Relaxed point defects in Sr4Zr2TiO8Se2 (Pc)

Each is one defect in a periodic cell, named by the atoms that it adds and removes. Nearby atoms may have rearranged, and its site needn't be the most stable one. Unless it was free, the lattice is the bulk crystal's, which may come from another functional.

One interstitial Ti atom (O64Se16Sr32Ti9Zr16, charge +4), relaxed in r2SCAN:
137
Lattice="-2.0763 0 11.5705 -1.0381 -11.7162 5.7852 16.2708 0 -0.0614" pbc="T T T"
O 3.988 -0.181 0.856
Sr 14.11 -1.544 1.173
O 11.839 -2.676 1.8
Sr 1.504 -1.509 1.864
Sr 5.679 -1.462 2.465
Se 6.322 -4.368 2.582
O -0.447 -3.061 2.897
Se 8.91 -1.378 3.021
Sr 9.459 -4.33 3.127
O 3.349 -2.686 3.266
Zr 11.636 -1.529 3.562
O 13.642 -7.583 3.834
O 3.493 -5.652 3.82
O 13.647 -1.69 3.841
Sr 13.595 -4.397 4.064
Ti 15.436 -7.343 4.448
O 1.088 -7.108 4.425
Ti 15.455 -1.489 4.475
O 1.104 -1.291 4.466
O 11.304 -3.209 4.689
O 11.209 -9.001 4.769
Sr 1.011 -4.42 4.779
Zr 2.964 -7.306 4.979
Zr 3.088 -1.472 4.996
Sr 4.75 -10.361 5.235
O 11.522 -6.083 5.247
O 11.382 -0.193 5.179
Sr 5.181 -4.381 5.368
Se 5.811 -1.48 5.456
Se 5.856 -7.405 5.594
O 15.132 -5.899 5.568
O 15.156 -0.035 5.586
O -0.849 -8.676 5.783
O -0.904 -2.824 5.805
Se 8.389 -4.478 5.934
Se 8.285 -10.221 6.038
Sr 9.45 -7.25 6.041
Sr 8.936 -1.508 6.032
O 2.846 -3.179 6.149
O 2.798 -9.002 6.209
Zr 11.216 -10.251 6.463
Zr 11.11 -4.324 6.454
O 13.165 -9.984 6.614
O 2.758 -6.094 6.64
O 13.131 -4.152 6.725
O 2.821 -0.251 6.659
Sr 13.177 -7.296 6.911
Sr 13.097 -1.443 6.961
Ti 6.836 -8.792 7.19
O 0.552 -10.539 7.421
Ti 14.92 -10.268 7.353
O 0.571 -4.503 7.422
Ti 14.934 -4.325 7.378
O 10.786 -2.641 7.589
O 10.782 -8.608 7.684
Sr 0.478 -7.192 7.699
Sr 0.531 -1.366 7.7
Zr 2.446 -10.268 7.902
Zr 2.548 -4.337 7.892
O 10.972 -11.49 8.126
O 10.801 -5.653 8.073
Sr 4.223 -7.188 8.331
Se 5.282 -4.405 8.345
Sr 4.689 -1.457 8.257
O 14.543 -11.693 8.45
Se 5.35 -10.144 8.366
O 14.648 -5.8 8.475
O -1.427 -8.915 8.66
O -1.451 -3.001 8.709
Se 7.812 -7.382 8.78
Se 7.864 -1.404 8.842
Sr 8.503 -4.336 8.932
Sr 8.924 -10.353 9.142
O 2.231 -8.571 9.072
O 2.309 -2.677 9.068
Zr 10.553 -1.471 9.348
Zr 10.697 -7.32 9.37
O 12.656 -7.444 9.511
O 2.333 -5.665 9.52
O 2.425 -11.461 9.562
O 12.593 -1.636 9.566
Sr 12.577 -4.325 9.849
Sr 12.613 -10.262 9.891
Ti -1.846 -7.299 10.32
O 0.043 -7.166 10.346
Ti 14.381 -1.483 10.263
O 0.03 -1.375 10.438
O 10.296 -3.189 10.483
Sr -0.004 -10.305 10.553
O 10.387 -8.983 10.576
Sr -0.023 -4.432 10.581
Zr 2.026 -7.323 10.847
Zr 2.029 -1.525 10.811
O 10.32 -6.114 10.992
O 10.297 -0.233 11.038
Sr 4.114 -10.28 11.228
Sr 4.181 -4.407 11.156
Se 4.76 -1.444 11.25
Se 4.753 -7.368 11.262
O 14.104 -5.866 11.374
O 14.057 -0.022 11.355
O -2.039 -8.662 11.548
O -2.032 -2.84 11.577
Se 7.37 -10.272 11.707
Se 7.352 -4.457 11.691
Sr 7.966 -1.538 11.834
O 1.808 -9.059 11.95
Sr 7.979 -7.356 11.891
O 1.804 -3.217 11.965
Zr 10.044 -4.389 12.228
Zr 10.063 -10.258 12.298
O 12.093 -10.136 12.528
O 1.75 -6.151 12.498
O 12.072 -4.235 12.458
Sr 12.024 -7.356 12.73
O -0.464 -10.321 13.141
Ti 13.862 -4.419 13.147
Ti -2.371 -10.241 13.21
O -0.474 -4.548 13.26
O 9.772 -8.535 13.417
Sr -0.546 -7.292 13.412
Zr 1.51 -10.261 13.652
Zr 1.533 -4.404 13.709
O 9.875 -5.633 13.906
O 9.859 -11.443 13.959
Sr 3.591 -7.295 14.051
Se 4.217 -10.23 14.226
O 13.526 -5.868 14.236
O 13.657 -11.692 14.287
O -2.493 -8.9 14.467
Sr 7.437 -10.201 14.719
Se 6.827 -7.267 14.662
O 1.323 -8.581 14.916
Zr 9.557 -7.312 15.112
O 1.112 -11.516 15.285
Sr 11.545 -10.235 15.576
Sr -1.104 -10.373 16.325

One interstitial Ti atom (O64Se16Sr32Ti9Zr16, charge +3, atomic moments summing to 0.8 μB), relaxed in r2SCAN:
137
Lattice="-2.0763 0 11.5705 -1.0381 -11.7162 5.7852 16.2708 0 -0.0614" pbc="T T T"
O 3.959 -0.197 0.861
Sr 14.109 -1.531 1.171
O 11.842 -2.667 1.797
Sr 1.512 -1.491 1.866
Sr 5.687 -1.446 2.472
Se 6.319 -4.361 2.577
O -0.439 -3.056 2.897
Se 8.918 -1.38 3.029
Sr 9.467 -4.331 3.139
O 3.347 -2.678 3.262
Zr 11.634 -1.521 3.563
O 13.648 -7.578 3.825
O 3.468 -5.636 3.817
O 13.648 -1.697 3.837
Sr 13.599 -4.395 4.063
Ti 15.442 -7.343 4.45
O 1.091 -7.106 4.432
Ti 15.453 -1.489 4.473
O 1.101 -1.29 4.472
O 11.313 -3.212 4.685
O 11.237 -9.009 4.755
Sr 1.016 -4.43 4.776
Zr 2.986 -7.308 4.985
Zr 3.085 -1.474 5.002
O 11.391 -0.199 5.188
Sr 4.779 -10.35 5.256
O 11.512 -6.094 5.255
Sr 5.188 -4.397 5.372
Se 5.839 -7.372 5.543
Se 5.804 -1.491 5.466
O 15.132 -5.898 5.569
O 15.146 -0.036 5.582
O -0.852 -8.677 5.784
O -0.901 -2.824 5.804
Se 8.401 -4.473 5.939
Se 8.328 -10.271 5.99
Sr 9.418 -7.268 6.049
Sr 8.948 -1.508 6.031
O 2.835 -3.187 6.146
O 2.786 -9.012 6.197
Zr 11.195 -10.255 6.458
Zr 11.11 -4.33 6.454
O 13.163 -9.993 6.62
O 2.751 -6.102 6.65
O 13.134 -4.152 6.715
O 2.816 -0.263 6.67
Sr 13.159 -7.309 6.923
Sr 13.094 -1.444 6.959
Ti 6.847 -8.797 7.184
O 0.553 -10.527 7.428
Ti 14.92 -10.265 7.354
O 0.568 -4.511 7.424
Ti 14.932 -4.332 7.374
O 10.797 -2.637 7.582
O 10.804 -8.598 7.675
Sr 0.481 -7.201 7.695
Sr 0.527 -1.368 7.697
Zr 2.467 -10.266 7.911
Zr 2.549 -4.344 7.893
O 10.977 -11.484 8.134
O 10.831 -5.639 8.089
Sr 4.26 -7.205 8.317
Se 5.274 -4.398 8.346
Sr 4.677 -1.454 8.263
Se 5.318 -10.179 8.396
O 14.545 -11.693 8.453
O 14.641 -5.804 8.474
O -1.432 -8.911 8.664
O -1.451 -3.006 8.706
Se 7.834 -7.335 8.825
Se 7.867 -1.409 8.838
Sr 8.488 -4.346 8.931
Sr 8.898 -10.329 9.113
O 2.229 -8.561 9.066
O 2.301 -2.675 9.062
Zr 10.557 -1.476 9.347
Zr 10.67 -7.316 9.373
O 12.648 -7.45 9.523
O 2.329 -5.659 9.526
O 2.401 -11.458 9.574
O 12.596 -1.647 9.566
Sr 12.57 -4.337 9.847
Sr 12.606 -10.249 9.884
Ti 14.417 -7.302 10.258
O 0.04 -7.161 10.345
Ti 14.384 -1.486 10.26
O 0.03 -1.367 10.418
Sr -0.004 -10.309 10.55
O 10.292 -3.197 10.476
O 10.39 -8.994 10.569
Sr -0.023 -4.439 10.577
Zr 2.026 -7.325 10.843
Zr 2.029 -1.52 10.81
O 10.34 -6.112 11.009
O 10.326 -0.246 11.04
Sr 4.168 -4.41 11.146
Sr 4.124 -10.284 11.219
Se 4.745 -7.366 11.267
Se 4.749 -1.456 11.255
O 14.098 -5.865 11.374
O 14.061 -0.026 11.355
O -2.034 -8.664 11.553
O -2.02 -2.84 11.576
Se 7.375 -10.277 11.71
Se 7.353 -4.451 11.704
Sr 7.956 -1.53 11.837
O 1.796 -9.063 11.942
Sr 7.965 -7.36 11.882
O 1.793 -3.219 11.955
Zr 10.045 -4.384 12.233
Zr 10.06 -10.254 12.294
O 12.093 -10.127 12.53
O 1.75 -6.148 12.496
O 12.074 -4.216 12.458
Sr 12.024 -7.354 12.728
O -0.466 -10.34 13.14
Ti 13.864 -4.412 13.144
Ti -2.372 -10.241 13.211
O -0.475 -4.548 13.255
O 9.777 -8.527 13.408
Sr -0.543 -7.286 13.419
Zr 1.511 -10.259 13.656
Zr 1.53 -4.399 13.708
O 9.883 -5.622 13.915
O 9.864 -11.446 13.958
Sr 3.597 -7.294 14.058
Se 4.211 -10.224 14.217
O 13.525 -5.86 14.234
O 13.647 -11.694 14.284
O -2.485 -8.899 14.469
Sr 7.427 -10.196 14.721
Se 6.836 -7.266 14.66
O 1.302 -8.573 14.897
Zr 9.557 -7.315 15.114
O 1.126 -11.505 15.297
Sr 11.538 -10.235 15.586
Sr -1.096 -10.369 16.336

O in place of one Sr atom (O65Se16Sr31Ti8Zr16, charge -2), relaxed in r2SCAN:
136
Lattice="-2.0763 0 11.5705 -1.0381 -11.7162 5.7852 16.2708 0 -0.0614" pbc="T T T"
O 3.818 -0.291 0.895
Sr 14.057 -1.419 1.14
O 11.862 -2.69 1.813
Sr 1.524 -1.419 1.858
Sr 5.68 -1.433 2.457
Se 6.34 -4.345 2.554
O 15.646 -0.021 2.64
O -0.381 -3.045 2.89
Se 8.953 -1.278 3.059
Sr 9.475 -4.315 3.19
O 3.386 -2.633 3.219
Zr 11.627 -1.461 3.563
Zr 11.605 -7.339 3.669
O 13.708 -7.554 3.768
O 3.357 -5.564 3.779
O 13.666 -1.759 3.827
Sr 13.553 -4.408 4.048
Ti 15.45 -7.339 4.448
O 1.096 -7.15 4.429
Ti 15.444 -1.475 4.436
O 1.116 -1.284 4.487
O 11.454 -9.092 4.722
O 11.283 -3.19 4.682
Sr 1.022 -4.477 4.761
Zr 3.082 -7.324 4.96
Zr 3.084 -1.469 4.989
O 11.768 -6.011 5.202
O 11.537 -0.237 5.235
Sr 5.226 -4.427 5.342
Sr 5.227 -10.259 5.362
Se 5.745 -7.343 5.485
Se 5.812 -1.499 5.455
O 15.171 -5.868 5.557
O -0.878 -8.653 5.809
O -0.844 -2.784 5.804
Se 8.466 -10.191 6.001
Se 8.467 -4.578 5.986
O 2.808 -3.197 6.108
Sr 9.022 -1.574 6.058
O 2.802 -9.029 6.151
Zr 11.097 -4.436 6.446
Zr 11.091 -10.218 6.459
O 13.209 -10.181 6.554
O 2.698 -6.103 6.625
O 13.183 -4.064 6.633
O 2.861 -0.279 6.686
Sr 13.053 -1.489 6.925
Sr 13.123 -7.339 6.954
Ti 14.905 -10.264 7.331
Ti 14.9 -4.347 7.34
O 0.559 -10.439 7.426
O 0.558 -4.51 7.463
Sr 0.478 -7.232 7.645
O 10.863 -2.69 7.575
Sr 0.502 -1.406 7.63
O 11.193 -8.718 7.825
Zr 2.529 -10.266 7.885
Zr 2.549 -4.358 7.87
O 11.089 -11.581 8.069
Sr 4.351 -7.3 8.148
O 11.193 -5.646 8.121
Sr 4.667 -1.428 8.247
Se 5.21 -10.225 8.339
Se 5.239 -4.358 8.312
O 14.58 -5.819 8.431
O 14.597 -0.001 8.389
O 8.724 -7.213 8.568
O -1.512 -8.923 8.675
O -1.457 -3.03 8.705
Se 7.884 -1.505 8.83
Sr 8.282 -9.901 8.943
O 2.248 -8.53 9.022
Sr 8.397 -4.6 8.962
O 2.327 -2.638 9.012
Zr 10.596 -7.324 9.274
Zr 10.565 -1.525 9.333
Se 7.023 -7.263 9.456
O 2.348 -5.605 9.543
O 2.309 -11.43 9.59
O 12.611 -1.683 9.636
Sr 12.488 -10.179 9.776
O 12.642 -7.498 9.822
Sr 12.581 -4.388 9.843
O 0.083 -7.123 10.242
Ti 14.421 -1.497 10.22
O 0.086 -1.308 10.237
Ti -1.85 -7.323 10.364
Sr -0.016 -10.326 10.521
O 10.184 -9.005 10.519
Sr 0.005 -4.439 10.519
O 10.302 -3.249 10.452
Zr 2.021 -7.329 10.784
Zr 2.05 -1.458 10.772
O 10.323 -6.097 10.982
O 10.33 -0.282 10.988
Sr 4.121 -10.295 11.143
Sr 4.129 -4.417 11.117
Se 4.78 -7.364 11.195
Se 4.765 -1.487 11.248
O 14.108 -11.709 11.288
O 14.182 -0.025 11.305
O 14.197 -5.832 11.383
O -1.828 -8.655 11.638
O -1.905 -2.818 11.573
Se 7.375 -10.329 11.803
Se 7.346 -4.389 11.781
Sr 7.99 -1.446 11.845
O 1.796 -9.066 11.904
O 1.814 -3.207 11.892
Sr 8.168 -7.322 12.09
Zr 10.065 -10.249 12.231
Zr 10.052 -4.375 12.222
O 12.13 -9.983 12.409
O 12.109 -4.189 12.439
O 1.81 -6.13 12.458
Sr 11.982 -7.323 12.721
Ti 13.896 -10.237 13.102
Ti 13.893 -4.372 13.119
O -0.442 -10.478 13.196
O -0.436 -4.525 13.221
Sr -0.537 -7.227 13.449
O 9.838 -8.601 13.471
Zr 1.526 -10.248 13.675
Zr 1.536 -4.376 13.674
O 9.897 -5.7 13.84
O 9.94 -11.527 13.89
Se 4.259 -10.212 14.138
Sr 3.706 -7.283 14.06
O 13.577 -5.834 14.205
O -2.449 -8.947 14.474
Sr 7.48 -10.219 14.801
O 1.266 -8.51 14.785
Se 6.895 -7.27 14.798
O 1.301 -11.417 15.382
Sr 11.526 -10.251 15.569
Sr -1.048 -10.321 16.32

O in place of one Sr atom (O65Se16Sr31Ti8Zr16, charge -4), loosely relaxed in r2SCAN:
136
Lattice="-2.0763 0 11.5705 -1.0381 -11.7162 5.7852 16.2708 0 -0.0614" pbc="T T T"
O 3.839 -0.22 0.84
Sr 14.15 -1.463 1.111
O 11.809 -2.615 1.764
Sr 1.615 -1.359 1.849
Sr 5.53 -1.344 2.458
Se 6.301 -4.293 2.639
O 15.658 -0.077 2.638
O -0.342 -3.022 2.87
Sr 9.525 -4.347 3.146
Se 8.928 -1.424 3.052
O 3.306 -2.665 3.283
Zr 11.622 -1.472 3.543
Zr 11.657 -7.317 3.583
O 3.284 -5.621 3.745
O 13.641 -1.697 3.706
O 13.678 -7.472 3.769
Sr 13.648 -4.363 4.052
Ti 15.451 -1.467 4.378
O 1.073 -7.163 4.509
O 1.087 -1.283 4.547
Ti -0.803 -7.331 4.618
O 11.366 -9.061 4.684
O 11.353 -3.212 4.68
Sr 1.064 -4.448 4.795
Zr 3.093 -1.435 5.003
Zr 3.039 -7.329 5.084
O 11.443 -6.133 5.285
O 11.443 -0.266 5.258
Sr 5.05 -10.27 5.408
Se 5.809 -7.351 5.411
Sr 5.046 -4.426 5.397
Se 5.787 -1.459 5.485
O 15.077 -0.03 5.506
O 15.077 -5.859 5.619
O 15.214 -8.731 5.694
O -0.975 -2.819 5.686
Se 8.423 -10.262 5.922
Se 8.405 -4.444 5.931
Sr 9.005 -1.506 6.04
Sr 9.084 -7.347 6.065
O 2.807 -9.006 6.23
O 2.839 -3.117 6.182
Zr 11.122 -10.238 6.449
Zr 11.125 -4.383 6.454
O 13.127 -10.19 6.627
O 2.989 -5.928 6.556
O 13.133 -4.184 6.709
O 2.762 -0.25 6.696
Sr 13.138 -1.512 6.912
Sr 13.271 -7.387 7.039
O 0.503 -10.557 7.286
Ti -1.337 -10.255 7.443
Ti -1.32 -4.432 7.438
O 0.572 -4.337 7.383
O 10.888 -8.507 7.59
O 10.787 -2.638 7.55
Sr 0.563 -1.498 7.632
Zr 2.536 -4.449 7.923
Zr 2.342 -9.889 8.131
O 10.878 -11.428 8.159
O 10.876 -5.552 8.167
Se 5.47 -10.312 8.296
Sr 5.036 -7.31 8.328
Sr 4.557 -1.449 8.255
Se 5.287 -4.321 8.414
O 14.623 -0.02 8.416
O 14.579 -5.733 8.608
O -1.467 -2.983 8.608
O 14.579 -9.044 8.675
Se 7.866 -1.402 8.818
Sr 8.517 -10.221 8.933
Se 7.983 -7.261 8.853
Sr 8.511 -4.328 8.934
O 2.336 -2.685 9.063
O 0.984 -8.795 9.213
O 3.317 -8.515 9.309
Zr 10.581 -1.465 9.329
Zr 10.639 -7.306 9.363
O 12.59 -1.683 9.525
O 2.32 -11.425 9.558
O 12.621 -7.454 9.57
O 2.251 -5.6 9.582
Sr 12.573 -10.199 9.838
Sr 12.576 -4.353 9.845
Ti 14.427 -1.506 10.17
O 0.059 -1.329 10.264
Ti -1.858 -7.261 10.412
O 10.329 -9.047 10.488
Zr 1.965 -7.505 10.496
Sr 0.055 -4.453 10.549
O 10.3 -3.206 10.454
Sr -0.073 -10.367 10.632
O -0.072 -6.946 10.735
Zr 2.044 -1.428 10.824
O 10.336 -0.289 11.03
Sr 4.267 -10.138 11.056
O 10.433 -6.105 11.07
Sr 4.004 -4.461 11.182
Se 4.754 -1.509 11.265
O 14.066 -0.078 11.259
Se 4.933 -7.226 11.404
O 13.876 -5.868 11.449
O -1.974 -2.865 11.487
O -2.056 -8.652 11.63
Se 7.398 -10.283 11.732
Se 7.381 -4.414 11.714
Sr 7.951 -1.478 11.825
Sr 7.999 -7.333 11.866
O 1.813 -8.977 12.006
O 1.762 -3.147 11.965
Zr 10.083 -10.235 12.246
Zr 10.068 -4.355 12.246
O 12.085 -10.061 12.511
O 1.889 -6.047 12.452
O 12.068 -4.093 12.535
Sr 12.09 -7.343 12.774
O -0.47 -4.59 13.131
O -0.473 -10.367 13.193
Ti -2.369 -10.23 13.23
Ti -2.368 -4.391 13.192
O 9.792 -8.502 13.38
Sr -0.382 -7.246 13.391
Zr 1.543 -10.225 13.676
Zr 1.539 -4.434 13.658
O 9.841 -11.428 13.945
O 9.85 -5.565 13.945
Sr 3.53 -7.277 13.976
Se 4.234 -10.231 14.148
O 13.567 -5.788 14.285
O -2.509 -8.943 14.519
Sr 7.486 -10.205 14.732
Se 6.877 -7.274 14.652
O 1.256 -8.546 14.889
O 1.266 -11.445 15.347
Sr 11.578 -10.207 15.625
Sr -1 -10.34 16.429

O in place of one Sr atom (O65Se16Sr31Ti8Zr16, charge -1, atomic moments summing to 0.7 μB), loosely relaxed in r2SCAN:
136
Lattice="-2.0763 0 11.5705 -1.0381 -11.7162 5.7852 16.2708 0 -0.0614" pbc="T T T"
O 3.911 -0.261 0.904
Sr 14.062 -1.418 1.138
O 11.784 -2.705 1.791
Sr 1.537 -1.42 1.853
Se 6.348 -4.328 2.535
Sr 5.719 -1.397 2.469
O 15.65 -0.012 2.637
O -0.335 -3.032 2.896
Se 8.939 -1.308 3.045
Sr 9.498 -4.322 3.122
O 3.383 -2.633 3.219
Zr 11.629 -1.48 3.553
Zr 11.603 -7.341 3.681
O 13.71 -7.536 3.785
O 3.369 -5.566 3.769
O 13.669 -1.775 3.781
Sr 13.571 -4.429 4.06
O 1.096 -7.16 4.413
Ti 15.449 -1.488 4.427
Ti 15.454 -7.338 4.461
O 1.122 -1.27 4.501
O 11.437 -9.092 4.729
O 11.293 -3.206 4.673
Sr 1.038 -4.481 4.768
Zr 3.085 -7.318 4.949
Zr 3.093 -1.464 4.988
O 11.773 -6.029 5.224
O 11.511 -0.249 5.221
Sr 5.248 -4.424 5.336
Sr 5.219 -10.261 5.38
Se 5.742 -7.342 5.508
Se 5.823 -1.498 5.459
O 15.136 -0.013 5.501
O 15.186 -5.876 5.584
O -0.868 -8.669 5.804
O -0.86 -2.801 5.788
Se 8.47 -4.6 5.917
Se 8.441 -10.22 5.995
Sr 9.006 -1.585 6.034
O 2.827 -3.186 6.114
O 2.815 -9.013 6.164
Zr 11.087 -4.439 6.424
Zr 11.067 -10.226 6.453
O 13.185 -10.124 6.607
O 2.669 -6.079 6.599
O 13.166 -4.068 6.655
O 2.881 -0.266 6.681
Sr 13.046 -1.496 6.935
Sr 13.1 -7.371 6.979
Ti 14.915 -10.262 7.323
Ti 14.896 -4.341 7.342
O 0.58 -10.479 7.4
O 0.558 -4.473 7.478
O 10.82 -2.706 7.578
Sr 0.505 -1.413 7.632
Sr 0.462 -7.209 7.652
O 11.054 -8.714 7.825
Zr 2.527 -10.255 7.883
Zr 2.548 -4.344 7.865
O 11.057 -11.571 8.083
Sr 4.269 -7.266 8.136
O 11.1 -5.624 8.137
Sr 4.682 -1.432 8.247
Se 5.27 -4.386 8.318
Se 5.285 -10.127 8.389
O 14.578 -5.809 8.437
O 14.601 -0.009 8.403
O -1.455 -8.92 8.664
O -1.454 -3.013 8.7
O 8.622 -7.116 8.79
Se 7.882 -1.472 8.809
Sr 8.492 -4.506 8.877
Sr 8.426 -10.01 8.952
O 2.217 -8.533 9.025
O 2.349 -2.634 9.022
Zr 10.598 -7.308 9.296
Zr 10.565 -1.518 9.335
Se 6.897 -7.36 9.54
O 2.356 -5.621 9.517
O 2.347 -11.432 9.58
O 12.606 -1.702 9.631
O 12.651 -7.521 9.704
Sr 12.503 -10.189 9.77
Sr 12.57 -4.378 9.834
Ti 14.416 -1.487 10.22
Ti 14.408 -7.31 10.288
O 0.062 -7.083 10.267
O 0.088 -1.291 10.274
O 10.285 -3.255 10.443
Sr -0.021 -10.332 10.523
Sr -0.008 -4.419 10.52
O 10.187 -8.984 10.551
Zr 1.999 -7.325 10.79
Zr 2.062 -1.447 10.777
O 10.441 -6.107 11.03
O 10.336 -0.282 10.995
Sr 4.096 -4.416 11.106
Sr 4.109 -10.302 11.16
Se 4.749 -7.371 11.205
Se 4.779 -1.496 11.247
O 14.141 -0.017 11.305
O 14.127 -5.84 11.378
O -1.863 -8.65 11.612
O -1.902 -2.813 11.57
Se 7.354 -4.516 11.653
Se 7.388 -10.321 11.789
Sr 7.958 -1.488 11.821
O 1.779 -9.058 11.905
O 1.804 -3.196 11.89
Sr 8.283 -7.368 12.078
Zr 10.082 -10.274 12.248
Zr 10.085 -4.382 12.223
O 12.137 -10.02 12.391
O 1.837 -6.119 12.452
O 12.107 -4.114 12.475
Sr 12.027 -7.36 12.757
Ti 13.897 -10.258 13.101
O -0.446 -10.479 13.186
O -0.432 -4.547 13.194
Ti -2.368 -4.358 13.187
Sr -0.532 -7.231 13.439
O 9.874 -8.632 13.503
Zr 1.529 -10.248 13.677
Zr 1.544 -4.367 13.67
O 9.879 -5.698 13.844
O 9.96 -11.542 13.894
Sr 3.713 -7.27 14.082
Se 4.255 -10.202 14.151
O 13.572 -5.813 14.215
O -2.467 -8.947 14.453
Se 6.909 -7.269 14.748
Sr 7.451 -10.204 14.796
O 1.264 -8.508 14.786
O 1.295 -11.413 15.379
Sr 11.517 -10.236 15.584
Sr -1.046 -10.308 16.311

O in place of one Sr atom (O65Se16Sr31Ti8Zr16, charge -3, atomic moments summing to 0.7 μB), loosely relaxed in r2SCAN:
136
Lattice="-2.0763 0 11.5705 -1.0381 -11.7162 5.7852 16.2708 0 -0.0614" pbc="T T T"
O 3.838 -0.211 0.848
Sr 14.156 -1.457 1.118
O 11.786 -2.633 1.764
Sr 1.612 -1.346 1.852
Sr 5.545 -1.368 2.454
Se 6.299 -4.332 2.611
O 15.658 -0.048 2.647
O -0.336 -3.006 2.843
Sr 9.539 -4.357 3.137
Se 8.916 -1.425 3.052
O 3.314 -2.667 3.274
Zr 11.622 -1.474 3.538
Zr 11.66 -7.327 3.577
O 3.288 -5.622 3.746
O 13.643 -1.693 3.697
O 13.675 -7.484 3.789
Sr 13.642 -4.363 4.048
Ti 15.451 -1.453 4.375
O 1.073 -7.155 4.521
O 1.093 -1.274 4.532
Ti -0.804 -7.338 4.627
O 11.344 -9.061 4.681
O 11.351 -3.211 4.677
Sr 1.034 -4.434 4.781
Zr 3.084 -1.442 5.007
Zr 3.031 -7.316 5.086
O 11.42 -6.134 5.264
O 11.44 -0.275 5.254
Sr 5.053 -10.273 5.405
Se 5.823 -7.357 5.376
Sr 5.057 -4.432 5.386
Se 5.79 -1.495 5.475
O 15.083 -0.031 5.512
O 15.073 -5.868 5.622
O -0.962 -2.823 5.665
O -1.03 -8.749 5.76
Se 8.415 -10.284 5.93
Se 8.403 -4.447 5.924
Sr 9.062 -7.363 6.016
Sr 9.007 -1.507 6.042
O 2.825 -3.128 6.175
O 2.842 -8.973 6.29
Zr 11.12 -4.386 6.448
Zr 11.122 -10.244 6.451
O 3.043 -5.947 6.591
O 13.133 -10.146 6.656
O 13.135 -4.193 6.69
O 2.785 -0.249 6.698
Sr 13.135 -1.523 6.915
Sr 13.254 -7.385 7.026
O 0.543 -10.541 7.343
Ti -1.327 -4.44 7.433
O 0.572 -4.355 7.382
Ti -1.314 -10.229 7.453
O 10.865 -8.504 7.575
O 10.796 -2.647 7.554
Sr 0.552 -1.493 7.633
Zr 2.53 -4.44 7.915
O 10.881 -11.43 8.157
Zr 2.397 -9.882 8.169
Sr 4.985 -7.264 8.23
O 10.884 -5.557 8.16
Se 5.385 -10.282 8.312
Sr 4.569 -1.442 8.264
Se 5.296 -4.315 8.404
O 14.614 -0.014 8.427
O 14.561 -5.731 8.608
O -1.466 -2.982 8.594
O 14.634 -9.019 8.694
Se 7.954 -7.265 8.816
Se 7.87 -1.407 8.811
Sr 8.492 -10.219 8.928
Sr 8.502 -4.333 8.931
O 2.345 -2.682 9.066
O 1.097 -8.739 9.195
Zr 10.628 -7.315 9.334
Zr 10.578 -1.468 9.33
O 12.591 -1.684 9.536
O 2.336 -11.406 9.59
O 3.399 -8.441 9.565
O 12.609 -7.485 9.556
O 2.264 -5.578 9.601
Sr 12.578 -10.202 9.829
Sr 12.566 -4.353 9.838
Ti 14.424 -1.502 10.176
Ti 14.39 -7.268 10.337
O 0.057 -1.334 10.262
O 10.296 -9.038 10.489
Sr 0.026 -4.431 10.536
O 10.281 -3.206 10.456
Sr -0.057 -10.334 10.603
Zr 1.931 -7.426 10.582
O -0.09 -6.948 10.73
Zr 2.036 -1.42 10.828
O 10.362 -0.28 11.03
Sr 4.248 -10.21 11.134
O 10.419 -6.113 11.054
Sr 3.982 -4.409 11.152
Se 4.969 -7.245 11.338
Se 4.752 -1.496 11.272
O 14.081 -0.079 11.283
O 13.861 -5.874 11.441
O -1.971 -2.875 11.479
O -2.055 -8.654 11.622
Se 7.396 -10.286 11.728
Se 7.353 -4.471 11.705
Sr 8.149 -7.359 11.837
Sr 7.933 -1.508 11.814
O 1.76 -3.149 11.962
O 1.803 -8.943 12.052
Zr 10.092 -10.257 12.242
Zr 10.07 -4.359 12.238
O 1.887 -6.06 12.438
O 12.092 -10.07 12.489
O 12.062 -4.093 12.525
Sr 12.092 -7.35 12.775
O -0.47 -4.604 13.123
Ti 13.899 -4.386 13.118
O -0.474 -10.387 13.175
Ti -2.372 -10.238 13.226
O 9.82 -8.52 13.385
Sr -0.43 -7.255 13.41
Zr 1.524 -10.233 13.687
Zr 1.524 -4.424 13.656
O 9.848 -11.438 13.94
O 9.86 -5.585 13.927
Sr 3.474 -7.306 13.972
Se 4.228 -10.228 14.175
O 13.566 -5.777 14.283
O -2.501 -8.932 14.502
Se 6.86 -7.283 14.574
Sr 7.478 -10.211 14.728
O 1.238 -8.554 14.912
O 1.251 -11.439 15.36
Sr 11.573 -10.219 15.635
Sr -0.991 -10.326 16.469
